Relaxed structures: Pmn21 Cu2ZnSiS4(010) on Fm-3m HfO2(111)

1 cell of Cu2ZnSiS4(010) on 4 of HfO2(111), with [001] along [1-21]; the film is strained by +1.2% and −2.2% in the plane and +0.7% along its normal. The learned potential PET-MAD placed the film on the substrate, for up to three pairs of terminations. DFT then relaxed up to 6 Å on each side of the interface, with the rest of the substrate held and the rest of the film rigid, and the same atoms of each slab alone.

The interface (12 Cu, 28 Hf, 56 O, 24 S, 6 Si and 6 Zn atoms), relaxed in r2SCAN+rVV10:
132
Lattice="0 6.1702 0 -7.1247 0 0 0 0 51.84" pbc="T T F"
O -7.123 2.056 6.779
O -3.56 2.056 6.779
O -5.342 5.141 6.779
O -1.779 5.141 6.779
Hf -5.346 3.079 7.577
Hf -1.784 3.079 7.577
Hf -3.565 6.164 7.577
Hf -0.003 6.164 7.577
O -5.343 1.027 8.31
O -1.78 1.027 8.31
O -7.124 4.112 8.31
O -3.561 4.112 8.31
O -5.343 3.083 9.711
O -1.781 3.083 9.711
O -3.562 6.168 9.711
O 0 6.168 9.711
Hf -5.35 1.026 10.453
Hf -1.787 1.026 10.453
Hf -3.568 4.111 10.453
Hf -0.006 4.111 10.453
O -3.563 2.055 11.181
O 0 2.055 11.181
O -5.344 5.14 11.181
O -1.782 5.14 11.181
O -5.343 1.028 12.649
O -1.781 1.028 12.649
O -3.562 4.114 12.649
O 0 4.114 12.649
Hf -3.562 2.057 13.376
Hf 0 2.057 13.376
Hf -5.343 5.142 13.376
Hf -1.781 5.142 13.376
O -3.562 0 14.103
O 0 0 14.103
O -5.343 3.085 14.103
O -1.781 3.085 14.103
O -3.562 2.057 15.557
O 0 2.057 15.557
O -5.343 5.142 15.557
O -1.781 5.142 15.557
Hf -3.562 0 16.284
Hf 0 0 16.284
Hf -5.343 3.085 16.284
Hf -1.781 3.085 16.284
O -5.343 1.028 17.012
O -1.781 1.028 17.012
O -3.562 4.114 17.012
O 0 4.114 17.012
O -3.562 0 18.466
O 0 0 18.466
O -5.343 3.085 18.466
O -1.781 3.085 18.466
Hf -5.343 1.028 19.193
Hf -1.781 1.028 19.193
Hf -3.562 4.114 19.193
Hf 0 4.114 19.193
O -3.562 2.057 19.92
O 0 2.057 19.92
O -5.343 5.142 19.92
O -1.781 5.142 19.92
O -5.346 0.991 21.358
O -1.779 0.99 21.359
O -3.561 4.158 21.421
O -0.001 4.16 21.418
Hf 0 2.065 22.147
Hf -5.344 5.159 22.091
Hf -1.782 5.16 22.091
Hf -3.563 2.067 22.151
O -5.348 3.014 22.836
O -1.777 3.01 22.842
O -7.124 0.078 22.898
O -3.563 0.082 22.888
O -5.334 5.073 24.186
O -1.789 5.076 24.185
O -7.121 2.128 24.408
O -3.566 2.135 24.395
Hf 0 0.005 24.994
Hf -3.563 6.166 24.988
Hf -5.346 3.2 25.062
Hf -1.782 3.2 25.064
O -5.334 0.817 25.828
O -1.791 0.826 25.822
O -3.559 4.248 25.8
O -0.001 4.262 25.767
Cu -5.317 0.754 27.902
Cu -1.806 0.753 27.897
S -5.394 3.008 27.88
S -1.729 3.007 27.882
S 0 5.912 28.774
Si -7.124 3.77 28.855
Zn -3.562 3.796 29.042
S -3.561 6.11 29.028
Zn 0 0.719 30.884
S -7.123 3.056 30.868
Si -3.561 0.696 31.043
S -3.559 2.835 31.137
Cu -5.368 3.869 32.067
Cu -1.751 3.867 32.074
S -5.271 6.127 32.101
S -1.852 6.126 32.104
S -5.417 3.037 34.199
S -1.695 3.033 34.205
Cu -5.322 0.768 34.252
Cu -1.812 0.763 34.258
S 0.001 5.92 35.221
Si -7.118 3.778 35.273
Zn -3.562 3.771 35.41
S -3.569 6.12 35.467
Zn 0.001 0.686 37.338
S -0.009 3.035 37.275
Si -3.556 0.69 37.47
S -3.563 2.832 37.525
Cu -5.378 3.85 38.483
Cu -1.762 3.85 38.494
S -5.257 6.12 38.54
S -1.856 6.12 38.543
S -5.406 3.026 40.616
S -1.721 3.027 40.62
Cu -5.297 0.759 40.687
Cu -1.816 0.761 40.691
S -7.122 5.913 41.622
Si -7.124 3.771 41.652
Zn -3.564 3.778 41.869
S -3.56 6.125 41.918
S -0.004 2.99 43.639
Zn -7.123 0.598 43.787
Si -3.562 0.656 43.96
S -3.567 2.82 44.015
Cu -5.352 4.104 44.359
Cu -1.783 4.107 44.354
S -5.265 0.003 45.057
S -1.858 0.005 45.057

The strained slab of Pmn21 Cu2ZnSiS4(010) alone (12 Cu, 24 S, 6 Si and 6 Zn atoms), relaxed in r2SCAN+rVV10:
48
Lattice="0 6.1702 0 -7.1247 0 0 0 0 30.72" pbc="T T F"
S -5.41 3.104 6.682
S -1.71 3.104 6.68
Cu -5.344 1.017 7.346
Cu -1.777 1.017 7.343
S -7.123 5.922 7.724
Si -7.122 3.75 7.774
Zn -3.56 3.722 7.943
S -3.56 6.098 8.079
S -7.123 3.07 9.816
Zn 0 0.728 9.864
Si -3.56 0.703 10.078
S -3.559 2.848 10.099
Cu -5.373 3.868 11.042
Cu -1.746 3.866 11.049
S -5.285 6.131 11.109
S -1.837 6.13 11.111
Cu -5.323 0.784 13.241
Cu -1.813 0.779 13.248
S -1.695 3.049 13.194
S -5.418 3.053 13.189
S 0 5.936 14.21
Si -7.118 3.793 14.262
Zn -3.562 3.787 14.4
S -3.57 6.136 14.457
Zn 0 0.702 16.328
S -0.009 3.051 16.265
Si -3.557 0.706 16.46
S -3.564 2.848 16.515
Cu -5.379 3.866 17.473
Cu -1.762 3.866 17.483
S -5.257 6.136 17.529
S -1.856 6.136 17.533
S -5.406 3.042 19.606
S -1.721 3.043 19.61
Cu -5.298 0.775 19.677
Cu -1.817 0.777 19.68
Si 0 3.787 20.642
S -7.122 5.929 20.612
Zn -3.564 3.793 20.859
S -3.56 6.141 20.907
S -0.004 3.006 22.629
Zn -7.123 0.614 22.776
Si -3.562 0.671 22.95
S -3.567 2.836 23.005
Cu -5.353 4.12 23.348
Cu -1.784 4.123 23.343
S -5.266 0.018 24.046
S -1.859 0.021 24.047
